Relaxed structures: Im-3m Cr(111) on Pnma BaCu2Se2(101)

4 cells of Cr(111) on 1 of BaCu2Se2(101), with [10-1] along [010]; the film is strained by +0.1% and −0.7% in the plane and +0.4% along its normal. The learned potential PET-MAD placed the film on the substrate, for up to three pairs of terminations. DFT then relaxed up to 6 Å on each side of the interface, with the rest of the substrate held and the rest of the film rigid, and the same atoms of each slab alone.

The interface (Ba16Cr56Cu32Se32), relaxed in r2SCAN+rVV10:
136
Lattice="4.1754 0 0 0 14.3544 0 0 0 53.76" pbc="T T F"
Se 1.04 11.681 6.813
Se 1.054 5.332 7.147
Cu 3.125 10.805 7.555
Ba 3.13 13.867 8.004
Cu 1.041 3.328 8.302
Cu 3.14 5.089 8.348
Ba 1.041 7.904 8.881
Se 3.129 2.401 9.148
Cu 1.042 11.436 9.374
Se 3.131 10.132 9.847
Se 1.045 13.659 10.553
Se 3.131 6.225 10.8
Cu 3.135 0.751 11.028
Ba 1.043 3.608 11.394
Cu 3.13 8.49 11.767
Cu 1.044 6.862 12.172
Ba 3.131 11.82 12.506
Cu 1.044 0.382 12.789
Se 1.044 9.201 12.98
Se 3.131 1.751 13.288
Se 1.044 5.238 14.076
Cu 3.131 4 14.303
Se 1.044 13.045 14.633
Ba 3.131 7.499 15.032
Cu 1.044 10.483 15.087
Ba 1.044 1.601 15.945
Cu 3.131 12.97 15.89
Se 3.131 10.409 16.344
Cu 1.044 5.1 16.674
Se 3.131 3.861 16.901
Se 1.044 7.348 17.689
Se 3.131 14.252 17.998
Cu 3.131 8.717 18.188
Ba 1.044 11.634 18.471
Cu 3.131 2.238 18.805
Cu 1.044 0.56 19.295
Ba 3.131 5.519 19.629
Cu 1.044 8.435 19.913
Se 1.044 2.9 20.103
Se 3.131 9.804 20.412
Se 1.044 13.291 21.2
Cu 3.131 12.053 21.427
Se 1.044 6.743 21.757
Ba 3.131 1.198 22.155
Cu 1.044 4.182 22.211
Cu 3.131 6.669 23.013
Ba 1.044 9.654 23.069
Se 3.131 4.108 23.468
Cu 1.044 13.153 23.797
Se 3.131 11.915 24.025
Se 1.044 1.047 24.813
Se 3.131 7.951 25.121
Cu 3.131 2.416 25.311
Ba 1.044 5.332 25.595
Cu 3.131 10.291 25.929
Cu 1.044 8.613 26.419
Ba 3.131 13.572 26.753
Cu 1.044 2.134 27.036
Se 1.044 10.953 27.227
Se 3.131 3.503 27.535
Se 1.044 6.99 28.323
Cu 3.131 5.751 28.55
Se 1.044 0.442 28.88
Ba 3.131 9.251 29.279
Cu 1.044 12.235 29.334
Cu 3.131 0.321 30.116
Ba 1.043 3.265 30.239
Se 3.131 12.16 30.613
Cu 1.043 6.92 30.868
Se 3.131 5.55 31.09
Se 1.042 9.198 31.958
Se 3.13 1.649 32.179
Ba 1.042 13.529 32.565
Cu 3.138 3.845 33.13
Cu 3.124 10.398 33.255
Ba 3.129 7.386 33.511
Se 1.042 5.014 34.265
Cu 1.038 10.026 34.856
Cu 1.036 2.744 35.009
Se 3.127 13.769 35.077
Cr 3.126 4.185 35.816
Cr 3.126 11.26 35.764
Cr 1.039 0.514 36.017
Cr 1.039 7.592 35.986
Cr 3.126 1.757 36.61
Cr 3.126 8.898 36.617
Cr 1.038 12.433 36.619
Cr 1.038 5.248 36.794
Cr 1.038 10.084 37.487
Cr 1.039 2.918 37.565
Cr 3.126 6.484 37.567
Cr 3.126 13.664 37.639
Cr 1.038 0.525 38.431
Cr 3.126 4.09 38.413
Cr 1.038 7.694 38.411
Cr 3.126 11.281 38.377
Cr 3.126 8.895 39.233
Cr 3.126 1.719 39.257
Cr 1.038 5.295 39.292
Cr 1.038 12.468 39.251
Cr 1.038 2.913 40.117
Cr 3.126 6.495 40.108
Cr 1.038 10.092 40.089
Cr 3.126 13.674 40.122
Cr 1.038 0.521 40.971
Cr 3.126 4.104 40.975
Cr 1.038 7.703 40.964
Cr 3.126 11.283 40.96
Cr 3.126 1.72 41.815
Cr 1.038 5.309 41.815
Cr 3.126 8.897 41.815
Cr 1.038 12.486 41.815
Cr 1.038 2.916 42.669
Cr 3.126 6.505 42.669
Cr 1.038 10.094 42.669
Cr 3.126 13.682 42.669
Cr 1.038 0.524 43.524
Cr 3.126 4.113 43.524
Cr 1.038 7.701 43.524
Cr 3.126 11.29 43.524
Cr 3.126 1.72 44.379
Cr 1.038 5.309 44.379
Cr 3.126 8.897 44.379
Cr 1.038 12.486 44.379
Cr 1.038 2.916 45.234
Cr 3.126 6.505 45.234
Cr 1.038 10.094 45.234
Cr 3.126 13.682 45.234
Cr 1.038 0.524 46.089
Cr 3.126 4.113 46.089
Cr 1.038 7.701 46.089
Cr 3.126 11.29 46.089
Cr 3.126 1.72 46.944
Cr 1.038 5.309 46.944
Cr 3.126 8.897 46.944
Cr 1.038 12.486 46.944

The strained slab of Im-3m Cr(111) alone (Cr56), relaxed in r2SCAN+rVV10:
56
Lattice="4.1754 0 0 0 14.3544 0 0 0 25.6" pbc="T T F"
Cr 1.039 0.516 7.266
Cr 3.127 4.105 7.266
Cr 1.039 7.694 7.266
Cr 3.127 11.282 7.266
Cr 3.127 1.709 8.189
Cr 1.039 5.298 8.189
Cr 3.127 8.886 8.189
Cr 1.039 12.475 8.189
Cr 1.039 2.909 8.894
Cr 3.127 6.498 8.894
Cr 1.039 10.086 8.894
Cr 3.127 13.675 8.894
Cr 1.039 0.515 9.833
Cr 3.127 4.104 9.833
Cr 1.039 7.693 9.833
Cr 3.127 11.281 9.833
Cr 3.127 1.711 10.675
Cr 1.039 5.299 10.675
Cr 3.127 8.888 10.675
Cr 1.039 12.476 10.675
Cr 1.039 2.908 11.516
Cr 3.127 6.496 11.516
Cr 1.039 10.085 11.516
Cr 3.127 13.673 11.516
Cr 1.039 0.515 12.381
Cr 3.127 4.104 12.381
Cr 1.039 7.693 12.381
Cr 3.127 11.281 12.381
Cr 3.127 1.713 13.227
Cr 1.039 5.302 13.227
Cr 3.127 8.89 13.227
Cr 1.039 12.479 13.227
Cr 1.039 2.909 14.082
Cr 3.127 6.498 14.082
Cr 1.039 10.087 14.082
Cr 3.127 13.675 14.082
Cr 1.039 0.517 14.937
Cr 3.127 4.106 14.937
Cr 1.039 7.694 14.937
Cr 3.127 11.283 14.937
Cr 3.127 1.713 15.792
Cr 1.039 5.302 15.792
Cr 3.127 8.89 15.792
Cr 1.039 12.479 15.792
Cr 1.039 2.909 16.647
Cr 3.127 6.498 16.647
Cr 1.039 10.087 16.647
Cr 3.127 13.675 16.647
Cr 1.039 0.517 17.502
Cr 3.127 4.106 17.502
Cr 1.039 7.694 17.502
Cr 3.127 11.283 17.502
Cr 3.127 1.713 18.357
Cr 1.039 5.302 18.357
Cr 3.127 8.89 18.357
Cr 1.039 12.479 18.357

The interface (Ba16Cr56Cu32Se32), relaxed in r2SCAN+rVV10:
136
Lattice="4.1754 0 0 0 14.3544 0 0 0 53.76" pbc="T T F"
Se 1.056 13.935 6.799
Se 3.129 6.117 7.111
Cu 3.143 0.477 7.501
Ba 1.041 3.623 7.662
Cu 3.129 8.216 8.226
Cu 1.04 6.743 8.325
Ba 3.129 11.834 8.668
Se 1.045 9.258 9.044
Cu 1.048 0.374 9.106
Se 3.131 1.86 9.519
Se 1.043 5.265 10.354
Cu 3.131 4.032 10.59
Se 1.043 13.001 10.846
Cu 1.044 10.412 11.243
Ba 3.129 7.47 11.304
Cu 3.131 12.97 12.11
Ba 1.044 1.601 12.165
Se 3.131 10.409 12.564
Cu 1.044 5.1 12.893
Se 3.131 3.861 13.121
Se 1.044 7.348 13.909
Se 3.131 14.252 14.217
Cu 3.131 8.717 14.408
Ba 1.044 11.634 14.691
Cu 3.131 2.238 15.025
Cu 1.044 0.56 15.515
Ba 3.131 5.519 15.849
Cu 1.044 8.435 16.133
Se 1.044 2.9 16.323
Se 3.131 9.804 16.631
Se 1.044 13.291 17.419
Cu 3.131 12.053 17.647
Se 1.044 6.743 17.976
Ba 3.131 1.198 18.375
Cu 1.044 4.182 18.431
Cu 3.131 6.669 19.233
Ba 1.044 9.654 19.288
Se 3.131 4.108 19.687
Cu 1.044 13.153 20.017
Se 3.131 11.915 20.244
Se 1.044 1.047 21.032
Se 3.131 7.951 21.341
Cu 3.131 2.416 21.531
Ba 1.044 5.332 21.815
Cu 3.131 10.291 22.149
Cu 1.044 8.613 22.639
Ba 3.131 13.572 22.973
Cu 1.044 2.134 23.256
Se 1.044 10.953 23.446
Se 3.131 3.503 23.755
Se 1.044 6.99 24.543
Cu 3.131 5.751 24.77
Se 1.044 0.442 25.1
Ba 3.131 9.251 25.499
Cu 1.044 12.235 25.554
Cu 3.131 0.368 26.357
Ba 1.044 3.352 26.412
Se 3.131 12.161 26.811
Cu 1.044 6.851 27.141
Se 3.131 5.613 27.368
Se 1.044 9.1 28.156
Se 3.131 1.65 28.464
Cu 3.131 10.469 28.655
Ba 1.044 13.385 28.938
Cu 3.134 4.002 29.201
Cu 1.045 2.305 29.744
Ba 3.122 7.282 30.125
Cu 1.046 10.075 30.371
Se 1.046 4.664 30.549
Se 3.14 11.53 30.845
Se 1.051 0.672 31.783
Cu 3.14 13.778 31.915
Se 1.025 8.348 32.211
Ba 3.136 2.989 32.321
Cu 1.062 6.115 33.044
Ba 1.071 11.135 33.414
Cu 1.05 1.642 34.306
Se 3.152 5.503 34.252
Se 3.162 13.322 34.44
Cu 3.173 8.212 34.972
Cr 3.165 3.175 35.781
Cr 1.08 6.704 35.76
Cr 1.077 13.987 35.885
Cr 3.165 10.483 35.972
Cr 1.079 9.17 36.629
Cr 1.077 2.008 36.736
Cr 3.167 5.609 36.77
Cr 3.165 12.803 36.864
Cr 1.078 4.384 37.544
Cr 3.167 7.979 37.523
Cr 3.165 0.833 37.566
Cr 1.078 11.604 37.593
Cr 3.165 3.207 38.413
Cr 1.079 6.79 38.402
Cr 3.166 10.373 38.435
Cr 1.078 13.993 38.455
Cr 1.078 2.016 39.286
Cr 3.166 5.596 39.279
Cr 1.078 9.171 39.256
Cr 3.166 12.785 39.322
Cr 3.166 0.822 40.132
Cr 1.078 4.401 40.119
Cr 3.166 7.981 40.114
Cr 1.078 11.572 40.133
Cr 3.166 3.207 40.985
Cr 1.078 6.79 40.979
Cr 3.166 10.372 40.986
Cr 1.078 13.973 40.997
Cr 1.078 2.005 41.834
Cr 3.166 5.594 41.834
Cr 1.078 9.182 41.834
Cr 3.166 12.771 41.834
Cr 3.166 0.809 42.689
Cr 1.078 4.398 42.689
Cr 3.166 7.986 42.689
Cr 1.078 11.575 42.689
Cr 3.166 3.201 43.543
Cr 1.078 6.79 43.543
Cr 3.166 10.379 43.543
Cr 1.078 13.967 43.543
Cr 1.078 2.005 44.398
Cr 3.166 5.594 44.398
Cr 1.078 9.182 44.398
Cr 3.166 12.771 44.398
Cr 3.166 0.809 45.253
Cr 1.078 4.398 45.253
Cr 3.166 7.986 45.253
Cr 1.078 11.575 45.253
Cr 3.166 3.201 46.108
Cr 1.078 6.79 46.108
Cr 3.166 10.379 46.108
Cr 1.078 13.967 46.108
Cr 1.078 2.005 46.963
Cr 3.166 5.594 46.963
Cr 1.078 9.182 46.963
Cr 3.166 12.771 46.963

The interface (Ba16Cr56Cu32Se32), relaxed in r2SCAN+rVV10:
136
Lattice="4.1754 0 0 0 14.3544 0 0 0 56" pbc="T T F"
Se 1.048 4.596 7.367
Cu 3.134 5.086 8.229
Ba 1.041 7.758 8.341
Se 3.13 10.173 8.973
Cu 1.043 11.342 9.201
Se 1.047 13.693 9.836
Se 3.133 6.285 10.381
Cu 3.135 0.284 10.556
Ba 1.044 3.599 10.565
Cu 3.128 8.693 10.997
Cu 1.044 6.883 11.604
Ba 3.13 11.788 11.897
Cu 1.043 0.345 12.14
Se 1.043 9.238 12.321
Se 3.132 1.825 12.473
Se 1.044 5.238 13.407
Cu 3.131 4 13.634
Se 1.044 13.045 13.964
Ba 3.131 7.499 14.363
Cu 1.044 10.483 14.418
Cu 3.131 12.97 15.22
Ba 1.044 1.601 15.276
Se 3.131 10.409 15.675
Cu 1.044 5.1 16.004
Se 3.131 3.861 16.232
Se 1.044 7.348 17.02
Se 3.131 14.252 17.328
Cu 3.131 8.717 17.518
Ba 1.044 11.634 17.802
Cu 3.131 2.238 18.136
Cu 1.044 0.56 18.626
Ba 3.131 5.519 18.96
Cu 1.044 8.435 19.243
Se 1.044 2.9 19.434
Se 3.131 9.804 19.742
Se 1.044 13.291 20.53
Cu 3.131 12.053 20.757
Se 1.044 6.743 21.087
Ba 3.131 1.198 21.486
Cu 1.044 4.182 21.541
Cu 3.131 6.669 22.344
Ba 1.044 9.654 22.399
Se 3.131 4.108 22.798
Cu 1.044 13.153 23.128
Se 3.131 11.915 23.355
Se 1.044 1.047 24.143
Se 3.131 7.951 24.452
Cu 3.131 2.416 24.642
Ba 1.044 5.332 24.925
Cu 3.131 10.291 25.259
Cu 1.044 8.613 25.75
Ba 3.131 13.572 26.083
Cu 1.044 2.134 26.367
Se 1.044 10.953 26.557
Se 3.131 3.503 26.866
Se 1.044 6.99 27.654
Cu 3.131 5.751 27.881
Se 1.044 0.442 28.211
Ba 3.131 9.251 28.61
Cu 1.044 12.235 28.665
Cu 3.131 0.368 29.467
Ba 1.044 3.352 29.523
Se 3.131 12.161 29.922
Cu 1.044 6.851 30.252
Se 3.131 5.613 30.479
Se 1.044 9.039 31.312
Se 3.13 1.491 31.607
Cu 3.131 10.492 31.823
Ba 1.044 13.242 32.114
Cu 3.129 4.023 32.322
Cu 1.042 2.407 32.463
Ba 3.132 7.3 33.212
Cu 1.041 10.296 33.478
Se 1.041 4.474 33.605
Se 3.129 10.988 34.318
Se 1.039 14.301 34.961
Ba 3.127 2.295 35.184
Cu 3.126 13.202 35.897
Se 3.126 6.109 36.119
Cu 1.039 4.7 36.648
Cr 3.127 10.932 37.4
Cr 1.04 14.299 37.435
Cr 1.04 7.334 37.518
Cr 3.127 3.871 37.721
Cr 1.039 2.553 38.343
Cr 1.04 9.708 38.422
Cr 3.127 13.285 38.432
Cr 3.128 6.162 38.58
Cr 3.127 1.323 39.146
Cr 3.127 8.546 39.204
Cr 1.04 12.08 39.19
Cr 1.039 4.938 39.334
Cr 1.04 0.138 40.057
Cr 3.127 3.713 40.142
Cr 1.04 7.339 40.138
Cr 3.127 10.91 40.091
Cr 1.04 2.51 40.94
Cr 1.04 9.716 40.95
Cr 3.127 13.295 40.944
Cr 3.127 6.133 41.02
Cr 3.127 1.324 41.787
Cr 1.04 4.919 41.831
Cr 3.127 8.522 41.806
Cr 1.04 12.103 41.789
Cr 1.04 0.134 42.65
Cr 3.127 3.715 42.674
Cr 1.04 7.324 42.676
Cr 3.127 10.906 42.658
Cr 1.04 2.529 43.512
Cr 3.127 6.118 43.512
Cr 1.04 9.706 43.512
Cr 3.127 13.295 43.512
Cr 3.127 1.333 44.367
Cr 1.04 4.921 44.367
Cr 3.127 8.51 44.367
Cr 1.04 12.099 44.367
Cr 1.04 0.137 45.222
Cr 3.127 3.725 45.222
Cr 1.04 7.314 45.222
Cr 3.127 10.902 45.222
Cr 1.04 2.529 46.077
Cr 3.127 6.118 46.077
Cr 1.04 9.706 46.077
Cr 3.127 13.295 46.077
Cr 3.127 1.333 46.931
Cr 1.04 4.921 46.931
Cr 3.127 8.51 46.931
Cr 1.04 12.099 46.931
Cr 1.04 0.137 47.786
Cr 3.127 3.725 47.786
Cr 1.04 7.314 47.786
Cr 3.127 10.902 47.786
Cr 1.04 2.529 48.641
Cr 3.127 6.118 48.641
Cr 1.04 9.706 48.641
Cr 3.127 13.295 48.641
